Relaxed surfaces of GaAl12 (P-1)

Miller indices refer to the conventional cell with roughly a = 7.5 Å, b = 8.5 Å, c = 8.9 Å, alpha = 84.0°, beta = 53.3°, gamma = 67.8°. A slab's termination, or an adsorbate's site, needn't be the most stable one. Unless it was free, the lattice is the bulk crystal's, which may come from another functional.

A (1-23) slab with F added as an adsorbate (96 Al, 1 F and 8 Ga atoms), relaxed in r2SCAN with the first 52 atoms held:
105
Lattice="9.774 0 0 2.3347 18.3438 0 0 0 20.9275" pbc="T T F"
Ga 8.463 14.819 5.644
Al 3.623 0.76 5.716
Al 8.499 0.756 5.738
Al 1.172 2.161 5.723
Al 6.058 2.167 5.728
Al 3.61 3.581 5.725
Al 8.495 3.579 5.721
Al 1.156 4.989 5.736
Al 6.044 4.995 5.707
Al 3.599 6.396 5.718
Al 8.485 6.4 5.732
Al 1.163 7.798 5.718
Al 6.043 7.815 5.726
Al 3.595 9.22 5.73
Al 8.481 9.204 5.735
Al 6.023 10.635 5.702
Al 10.913 10.609 5.738
Al 3.569 12.038 5.711
Al 8.459 12.003 5.735
Al 10.897 13.42 5.73
Al 5.989 13.454 5.723
Al 3.507 14.861 5.733
Ga 5.925 16.291 5.651
Al 10.85 16.269 5.733
Al 3.494 17.697 5.742
Al 8.402 17.674 5.725
Al 2.007 0.752 8.049
Al 6.853 3.595 8.044
Al 6.801 14.873 8.043
Al 6.873 0.75 8.052
Al 4.432 2.163 8.058
Al 9.315 2.17 8.054
Al 1.983 3.567 8.066
Al 4.414 4.992 8.055
Al 9.305 4.973 8.068
Al 1.981 6.389 8.064
Al 6.849 6.403 8.057
Al 4.393 7.812 8.06
Ga 9.319 7.796 8.079
Al 1.968 9.228 8.064
Ga 6.807 9.253 8.071
Al 9.284 10.641 8.07
Al 4.376 10.657 8.056
Al 1.94 12.052 8.061
Al 6.818 12.067 8.053
Al 4.361 13.464 8.057
Al 9.259 13.457 8.056
Al 1.906 14.864 8.069
Al 4.344 16.277 8.065
Al 9.224 16.27 8.058
Al 6.775 17.681 8.051
Al 11.659 17.682 8.062
Ga 0.35 0.747 10.318
Al 5.243 0.763 10.329
Al 2.812 2.177 10.329
Ga 7.677 2.167 10.319
Al 5.225 3.601 10.33
Al 10.136 3.594 10.335
Al 2.792 4.999 10.34
Al 7.667 5.018 10.327
Al 5.216 6.428 10.333
Al 10.124 6.397 10.349
Al 2.77 7.83 10.338
Al 7.66 7.82 10.339
Al 5.194 9.245 10.342
Al 10.103 9.248 10.339
Al 2.76 10.663 10.341
Al 7.654 10.657 10.331
Al 5.19 12.066 10.328
Al 10.085 12.074 10.334
Al 2.734 13.468 10.349
Al 7.624 13.474 10.325
Al 5.17 14.872 10.336
Al 10.046 14.887 10.333
Al 2.717 16.272 10.342
Al 7.599 16.287 10.327
Al 5.157 17.686 10.328
Al 10.044 17.726 10.338
Al 3.612 0.776 12.644
Al 1.134 2.164 12.626
Al 6.067 2.178 12.64
Al 8.492 3.567 12.625
Al 6.041 5.007 12.644
Al 1.141 7.837 12.648
Al 8.474 9.24 12.641
Al 6.042 10.648 12.633
Al 8.462 12.077 12.647
Al 8.408 14.922 12.649
Al 10.853 16.354 12.629
Al 3.491 17.714 12.647
Al 8.419 17.736 12.631
Al 3.605 3.588 12.664
Al 1.161 5.007 12.669
Al 3.594 6.421 12.656
Al 8.482 6.41 12.657
Al 6.033 7.836 12.66
Al 3.578 9.237 12.662
Al 10.909 10.673 12.651
Ga 3.611 12.051 12.724
Al 6.026 13.484 12.656
Ga 10.858 13.541 12.72
Al 3.55 14.892 12.656
Al 5.964 16.31 12.664
Al 8.489 0.788 13.386
F 8.497 0.779 15.061

A (1-23) slab with F added as an adsorbate (96 Al, 1 F and 8 Ga atoms), relaxed in r2SCAN with the first 52 atoms held:
105
Lattice="9.774 0 0 2.3347 18.3438 0 0 0 20.9275" pbc="T T F"
Ga 8.463 14.819 5.644
Al 3.623 0.76 5.716
Al 8.499 0.756 5.738
Al 1.172 2.161 5.723
Al 6.058 2.167 5.728
Al 3.61 3.581 5.725
Al 8.495 3.579 5.721
Al 1.156 4.989 5.736
Al 6.044 4.995 5.707
Al 3.599 6.396 5.718
Al 8.485 6.4 5.732
Al 1.163 7.798 5.718
Al 6.043 7.815 5.726
Al 3.595 9.22 5.73
Al 8.481 9.204 5.735
Al 6.023 10.635 5.702
Al 10.913 10.609 5.738
Al 3.569 12.038 5.711
Al 8.459 12.003 5.735
Al 10.897 13.42 5.73
Al 5.989 13.454 5.723
Al 3.507 14.861 5.733
Ga 5.925 16.291 5.651
Al 10.85 16.269 5.733
Al 3.494 17.697 5.742
Al 8.402 17.674 5.725
Al 2.007 0.752 8.049
Al 6.853 3.595 8.044
Al 6.801 14.873 8.043
Al 6.873 0.75 8.052
Al 4.432 2.163 8.058
Al 9.315 2.17 8.054
Al 1.983 3.567 8.066
Al 4.414 4.992 8.055
Al 9.305 4.973 8.068
Al 1.981 6.389 8.064
Al 6.849 6.403 8.057
Al 4.393 7.812 8.06
Ga 9.319 7.796 8.079
Al 1.968 9.228 8.064
Ga 6.807 9.253 8.071
Al 9.284 10.641 8.07
Al 4.376 10.657 8.056
Al 1.94 12.052 8.061
Al 6.818 12.067 8.053
Al 4.361 13.464 8.057
Al 9.259 13.457 8.056
Al 1.906 14.864 8.069
Al 4.344 16.277 8.065
Al 9.224 16.27 8.058
Al 6.775 17.681 8.051
Al 11.659 17.682 8.062
Ga 0.383 0.748 10.317
Al 5.229 0.755 10.332
Al 2.814 2.177 10.336
Ga 7.647 2.189 10.314
Al 5.223 3.594 10.325
Al 10.14 3.595 10.335
Al 2.794 4.994 10.339
Al 7.681 5.009 10.322
Al 5.223 6.412 10.308
Al 10.141 6.402 10.349
Al 2.775 7.832 10.337
Al 7.688 7.821 10.31
Al 7.661 10.65 10.338
Al 5.197 12.041 10.347
Al 2.72 13.499 10.303
Al 7.62 13.461 10.338
Al 5.168 14.87 10.337
Al 10.034 14.872 10.334
Al 2.709 16.281 10.336
Al 7.587 16.28 10.328
Al 5.152 17.682 10.333
Al 10.021 17.681 10.324
Al 10.124 9.246 10.363
Al 5.193 9.259 10.421
Al 2.773 10.656 10.36
Al 10.082 12.066 10.352
Al 8.499 0.785 12.632
Al 8.505 3.585 12.647
Al 6.064 4.965 12.631
Al 8.526 6.391 12.646
Al 6.106 7.722 12.567
Ga 3.445 12.265 12.578
Al 3.529 14.967 12.639
Al 10.839 16.337 12.644
Al 3.614 0.772 12.655
Al 1.173 2.191 12.659
Al 6.051 2.174 12.661
Al 3.617 3.599 12.664
Al 1.187 5.01 12.675
Al 3.621 6.428 12.655
Al 1.16 7.836 12.676
Al 3.57 9.217 12.748
Al 8.473 9.222 12.657
Al 6.061 10.631 12.732
Al 10.912 10.664 12.678
Al 8.446 12.053 12.676
Al 5.994 13.46 12.66
Ga 10.778 13.568 12.732
Al 8.372 14.917 12.662
Al 5.952 16.298 12.671
Al 3.51 17.733 12.672
Al 8.397 17.716 12.652
F 4.743 10.058 13.963

A (1-23) slab (96 Al and 8 Ga atoms), relaxed in r2SCAN with the first 52 atoms held:
104
Lattice="9.774 0 0 2.3347 18.3438 0 0 0 20.9275" pbc="T T F"
Ga 8.463 14.819 5.644
Al 3.623 0.76 5.716
Al 8.499 0.756 5.738
Al 1.172 2.161 5.723
Al 6.058 2.167 5.728
Al 3.61 3.581 5.725
Al 8.495 3.579 5.721
Al 1.156 4.989 5.736
Al 6.044 4.995 5.707
Al 3.599 6.396 5.718
Al 8.485 6.4 5.732
Al 1.163 7.798 5.718
Al 6.043 7.815 5.726
Al 3.595 9.22 5.73
Al 8.481 9.204 5.735
Al 6.023 10.635 5.702
Al 10.913 10.609 5.738
Al 3.569 12.038 5.711
Al 8.459 12.003 5.735
Al 10.897 13.42 5.73
Al 5.989 13.454 5.723
Al 3.507 14.861 5.733
Ga 5.925 16.291 5.651
Al 10.85 16.269 5.733
Al 3.494 17.697 5.742
Al 8.402 17.674 5.725
Al 2.007 0.752 8.049
Al 6.853 3.595 8.044
Al 6.801 14.873 8.043
Al 6.873 0.75 8.052
Al 4.432 2.163 8.058
Al 9.315 2.17 8.054
Al 1.983 3.567 8.066
Al 4.414 4.992 8.055
Al 9.305 4.973 8.068
Al 1.981 6.389 8.064
Al 6.849 6.403 8.057
Al 4.393 7.812 8.06
Ga 9.319 7.796 8.079
Al 1.968 9.228 8.064
Ga 6.807 9.253 8.071
Al 9.284 10.641 8.07
Al 4.376 10.657 8.056
Al 1.94 12.052 8.061
Al 6.818 12.067 8.053
Al 4.361 13.464 8.057
Al 9.259 13.457 8.056
Al 1.906 14.864 8.069
Al 4.344 16.277 8.065
Al 9.224 16.27 8.058
Al 6.775 17.681 8.051
Al 11.659 17.682 8.062
Ga 0.393 0.737 10.313
Al 5.238 0.763 10.329
Al 2.813 2.18 10.334
Ga 7.648 2.2 10.311
Al 5.222 3.604 10.332
Al 10.13 3.592 10.336
Al 2.789 5.001 10.341
Al 7.668 5.026 10.329
Al 5.217 6.43 10.333
Al 10.123 6.396 10.349
Al 2.769 7.832 10.339
Al 7.659 7.825 10.339
Al 5.192 9.246 10.346
Al 10.103 9.247 10.34
Al 2.761 10.66 10.343
Al 7.653 10.658 10.331
Al 5.19 12.062 10.33
Al 10.085 12.068 10.334
Al 7.626 13.473 10.325
Al 5.17 14.869 10.336
Al 10.05 14.877 10.332
Al 2.717 16.264 10.34
Al 7.596 16.284 10.327
Al 5.158 17.681 10.333
Al 10.027 17.689 10.318
Al 2.735 13.463 10.35
Al 8.502 0.788 12.614
Al 1.164 2.182 12.648
Al 8.489 3.601 12.645
Al 6.043 5.012 12.649
Al 1.14 7.837 12.65
Al 8.473 9.244 12.643
Al 6.041 10.645 12.639
Al 8.415 14.921 12.647
Al 10.856 16.331 12.635
Al 8.407 17.728 12.638
Al 3.614 0.775 12.651
Al 6.046 2.195 12.661
Al 3.609 3.601 12.667
Al 1.156 5.009 12.672
Al 3.593 6.425 12.655
Al 8.48 6.427 12.658
Al 6.029 7.84 12.664
Al 3.577 9.24 12.67
Al 10.909 10.669 12.653
Ga 3.612 12.048 12.728
Al 8.46 12.075 12.65
Al 6.027 13.483 12.655
Ga 10.856 13.526 12.718
Al 3.55 14.886 12.658
Al 5.968 16.3 12.666
Al 3.518 17.699 12.667

A (21-1) slab with F added as an adsorbate (96 Al, 1 F and 8 Ga atoms), relaxed in r2SCAN with the first 52 atoms held:
105
Lattice="12.9545 0 0 -5.5081 13.9379 0 0 0 20.8752" pbc="T T F"
Ga 1.431 0.253 5.64
Al 4.178 0.785 5.723
Al 6.93 1.315 5.739
Al 9.704 1.851 5.732
Al -0.447 2.382 5.726
Al 2.337 2.939 5.737
Al 5.102 3.462 5.74
Al 7.877 3.988 5.74
Al 10.656 4.512 5.721
Al 0.479 5.059 5.728
Al 3.26 5.609 5.736
Al 6.047 6.138 5.72
Al 8.819 6.665 5.726
Al -1.367 7.193 5.723
Al 1.417 7.74 5.732
Al 4.201 8.272 5.711
Al 6.976 8.806 5.727
Al -3.2 9.341 5.736
Al -0.424 9.881 5.733
Al 2.348 10.422 5.727
Al 5.119 10.94 5.726
Al 7.904 11.479 5.726
Al -2.275 12.016 5.72
Al 0.484 12.573 5.723
Al 3.243 13.107 5.736
Ga 6.013 13.629 5.655
Al 10.015 0.237 8.048
Al -0.154 0.758 8.027
Al 2.611 1.302 8.041
Al 5.376 1.838 8.047
Al 8.168 2.376 8.049
Al 10.965 2.902 8.033
Al 0.776 3.441 8.045
Al 6.33 4.535 8.048
Al 9.107 5.066 8.042
Al -1.082 5.577 8.043
Al 1.702 6.119 8.047
Al 4.497 6.662 8.041
Al 7.265 7.21 8.046
Al 5.441 9.358 8.042
Al 0.794 10.975 8.045
Al 3.582 11.512 8.047
Al 6.356 12.039 8.041
Al -3.83 12.57 8.04
Al -1.06 13.103 8.043
Al 3.55 3.988 8.055
Al -2.931 7.739 8.052
Ga -0.17 8.266 8.06
Ga 2.682 8.818 8.053
Al 8.196 9.895 8.05
Al -1.997 10.437 8.053
Al 1.72 13.643 8.052
Al 5.68 0.207 10.308
Al 8.475 0.741 10.307
Al 11.265 1.275 10.299
Al 1.073 1.815 10.306
Al 3.829 2.357 10.308
Ga 6.62 2.924 10.291
Ga 9.412 3.45 10.285
Al -0.761 3.974 10.3
Al 1.995 4.504 10.31
Al 4.768 5.06 10.31
Al 7.567 5.564 10.329
Al 10.337 6.142 10.311
Al 0.15 6.658 10.313
Al 2.929 7.191 10.308
Al 5.715 7.729 10.302
Al 8.479 8.271 10.311
Al -1.707 8.816 10.322
Al 1.089 9.342 10.311
Al 3.882 9.882 10.315
Al 6.649 10.422 10.319
Al -3.543 10.957 10.334
Al -0.758 11.478 10.314
Al 2.032 12.012 10.304
Al 4.812 12.547 10.315
Al 7.584 13.08 10.323
Al -2.603 13.61 10.316
Al 1.366 0.226 12.646
Al 4.149 0.773 12.636
Al 6.938 1.319 12.621
Al 9.679 1.853 12.618
Al -0.478 2.367 12.633
Al 2.307 2.905 12.641
Al 5.108 3.438 12.614
Al 10.601 4.513 12.613
Al 0.436 5.047 12.639
Al 3.218 5.576 12.637
Al 6.02 6.096 12.619
Al 8.791 6.643 12.633
Al -1.385 7.2 12.644
Al 1.396 7.72 12.645
Al 4.172 8.238 12.638
Al 6.932 8.778 12.635
Al -0.428 9.864 12.643
Al 2.343 10.394 12.645
Al 0.53 12.556 12.636
Al 3.287 13.08 12.645
Al -3.233 9.327 12.65
Al 5.088 10.926 12.662
Ga -2.249 12.012 12.729
Al 6.028 13.637 12.651
Ga 7.832 11.464 12.755
Al 7.853 3.969 13.327
F 7.857 4.005 15.003

A (21-1) slab with F added as an adsorbate (96 Al, 1 F and 8 Ga atoms), relaxed in r2SCAN with the first 52 atoms held:
105
Lattice="12.9545 0 0 -5.5081 13.9379 0 0 0 20.8752" pbc="T T F"
Ga 1.431 0.253 5.64
Al 4.178 0.785 5.723
Al 6.93 1.315 5.739
Al 9.704 1.851 5.732
Al -0.447 2.382 5.726
Al 2.337 2.939 5.737
Al 5.102 3.462 5.74
Al 7.877 3.988 5.74
Al 10.656 4.512 5.721
Al 0.479 5.059 5.728
Al 3.26 5.609 5.736
Al 6.047 6.138 5.72
Al 8.819 6.665 5.726
Al -1.367 7.193 5.723
Al 1.417 7.74 5.732
Al 4.201 8.272 5.711
Al 6.976 8.806 5.727
Al -3.2 9.341 5.736
Al -0.424 9.881 5.733
Al 2.348 10.422 5.727
Al 5.119 10.94 5.726
Al 7.904 11.479 5.726
Al -2.275 12.016 5.72
Al 0.484 12.573 5.723
Al 3.243 13.107 5.736
Ga 6.013 13.629 5.655
Al 10.015 0.237 8.048
Al -0.154 0.758 8.027
Al 2.611 1.302 8.041
Al 5.376 1.838 8.047
Al 8.168 2.376 8.049
Al 10.965 2.902 8.033
Al 0.776 3.441 8.045
Al 6.33 4.535 8.048
Al 9.107 5.066 8.042
Al -1.082 5.577 8.043
Al 1.702 6.119 8.047
Al 4.497 6.662 8.041
Al 7.265 7.21 8.046
Al 5.441 9.358 8.042
Al 0.794 10.975 8.045
Al 3.582 11.512 8.047
Al 6.356 12.039 8.041
Al -3.83 12.57 8.04
Al -1.06 13.103 8.043
Al 3.55 3.988 8.055
Al -2.931 7.739 8.052
Ga -0.17 8.266 8.06
Ga 2.682 8.818 8.053
Al 8.196 9.895 8.05
Al -1.997 10.437 8.053
Al 1.72 13.643 8.052
Al 8.497 0.748 10.288
Al 11.279 1.276 10.303
Al 1.082 1.821 10.313
Al 3.828 2.371 10.307
Ga 6.596 2.926 10.268
Ga 9.466 3.463 10.287
Al -0.742 3.985 10.31
Al 1.998 4.515 10.318
Al 4.758 5.071 10.321
Al 7.552 5.604 10.311
Al 10.338 6.141 10.318
Al 0.147 6.664 10.321
Al 2.924 7.199 10.317
Al 5.708 7.736 10.31
Al 8.471 8.26 10.31
Al -1.714 8.811 10.326
Al 1.076 9.357 10.32
Al 3.873 9.88 10.312
Al 6.639 10.413 10.32
Al -3.568 10.928 10.278
Al -0.759 11.499 10.33
Al 2.033 12.019 10.302
Al 4.819 12.546 10.32
Al 7.592 13.079 10.325
Al -2.584 13.614 10.329
Al 5.671 0.202 10.372
Al 7.027 1.389 12.533
Al 1.395 0.222 12.644
Al 9.751 1.861 12.632
Al -0.442 2.378 12.643
Al 5.096 3.44 12.649
Al 7.899 4.001 12.624
Al 4.157 8.244 12.645
Al 6.906 8.758 12.648
Al -3.279 9.248 12.64
Al -0.459 9.894 12.641
Ga -2.513 11.838 12.582
Al 4.166 0.825 12.712
Al 2.321 2.907 12.666
Al 10.669 4.528 12.666
Al 0.464 5.062 12.663
Al 3.225 5.581 12.66
Al 6.008 6.103 12.655
Al 8.789 6.631 12.653
Al -1.379 7.204 12.662
Al 1.389 7.735 12.65
Al 2.316 10.409 12.655
Al 5.041 10.92 12.661
Al 0.555 12.558 12.706
Al 3.28 13.105 12.653
Al 6.048 13.632 12.655
Ga 7.73 11.421 12.753
F -0.544 13.53 13.893

A (21-1) slab (96 Al and 8 Ga atoms), relaxed in r2SCAN with the first 52 atoms held:
104
Lattice="12.9545 0 0 -5.5081 13.9379 0 0 0 20.8752" pbc="T T F"
Ga 1.431 0.253 5.64
Al 4.178 0.785 5.723
Al 6.93 1.315 5.739
Al 9.704 1.851 5.732
Al -0.447 2.382 5.726
Al 2.337 2.939 5.737
Al 5.102 3.462 5.74
Al 7.877 3.988 5.74
Al 10.656 4.512 5.721
Al 0.479 5.059 5.728
Al 3.26 5.609 5.736
Al 6.047 6.138 5.72
Al 8.819 6.665 5.726
Al -1.367 7.193 5.723
Al 1.417 7.74 5.732
Al 4.201 8.272 5.711
Al 6.976 8.806 5.727
Al -3.2 9.341 5.736
Al -0.424 9.881 5.733
Al 2.348 10.422 5.727
Al 5.119 10.94 5.726
Al 7.904 11.479 5.726
Al -2.275 12.016 5.72
Al 0.484 12.573 5.723
Al 3.243 13.107 5.736
Ga 6.013 13.629 5.655
Al 10.015 0.237 8.048
Al -0.154 0.758 8.027
Al 2.611 1.302 8.041
Al 5.376 1.838 8.047
Al 8.168 2.376 8.049
Al 10.965 2.902 8.033
Al 0.776 3.441 8.045
Al 6.33 4.535 8.048
Al 9.107 5.066 8.042
Al -1.082 5.577 8.043
Al 1.702 6.119 8.047
Al 4.497 6.662 8.041
Al 7.265 7.21 8.046
Al 5.441 9.358 8.042
Al 0.794 10.975 8.045
Al 3.582 11.512 8.047
Al 6.356 12.039 8.041
Al -3.83 12.57 8.04
Al -1.06 13.103 8.043
Al 3.55 3.988 8.055
Al -2.931 7.739 8.052
Ga -0.17 8.266 8.06
Ga 2.682 8.818 8.053
Al 8.196 9.895 8.05
Al -1.997 10.437 8.053
Al 1.72 13.643 8.052
Al 5.682 0.205 10.312
Al 8.473 0.744 10.313
Al 11.265 1.274 10.304
Al 1.067 1.817 10.307
Al 3.823 2.358 10.315
Ga 6.585 2.906 10.294
Ga 9.445 3.446 10.292
Al -0.758 3.974 10.307
Al 1.996 4.505 10.312
Al 4.766 5.06 10.317
Al 7.56 5.603 10.315
Al 10.339 6.14 10.317
Al 0.152 6.654 10.316
Al 2.93 7.188 10.31
Al 5.71 7.729 10.304
Al 8.483 8.272 10.313
Al -1.705 8.811 10.324
Al 1.091 9.338 10.306
Al 3.882 9.881 10.313
Al 6.649 10.417 10.317
Al -3.541 10.956 10.331
Al -0.756 11.478 10.311
Al 2.032 12.012 10.305
Al 4.812 12.549 10.317
Al 7.585 13.082 10.32
Al -2.601 13.614 10.318
Al 1.369 0.224 12.647
Al 4.151 0.771 12.644
Al 6.928 1.288 12.647
Al 9.701 1.825 12.649
Al -0.478 2.362 12.644
Al 2.296 2.9 12.648
Al 7.862 3.962 12.628
Al 0.453 5.048 12.648
Al 3.224 5.577 12.649
Al 6.014 6.102 12.638
Al 8.797 6.649 12.647
Al 1.4 7.718 12.642
Al 4.169 8.243 12.641
Al 6.935 8.769 12.639
Al -3.229 9.331 12.65
Al -0.43 9.858 12.638
Al 2.343 10.393 12.639
Al 0.526 12.543 12.639
Al 5.075 3.431 12.654
Al 10.641 4.513 12.654
Al -1.382 7.196 12.652
Al 5.092 10.925 12.659
Ga 7.835 11.457 12.746
Ga -2.247 12.016 12.731
Al 3.288 13.076 12.655
Al 6.042 13.624 12.655
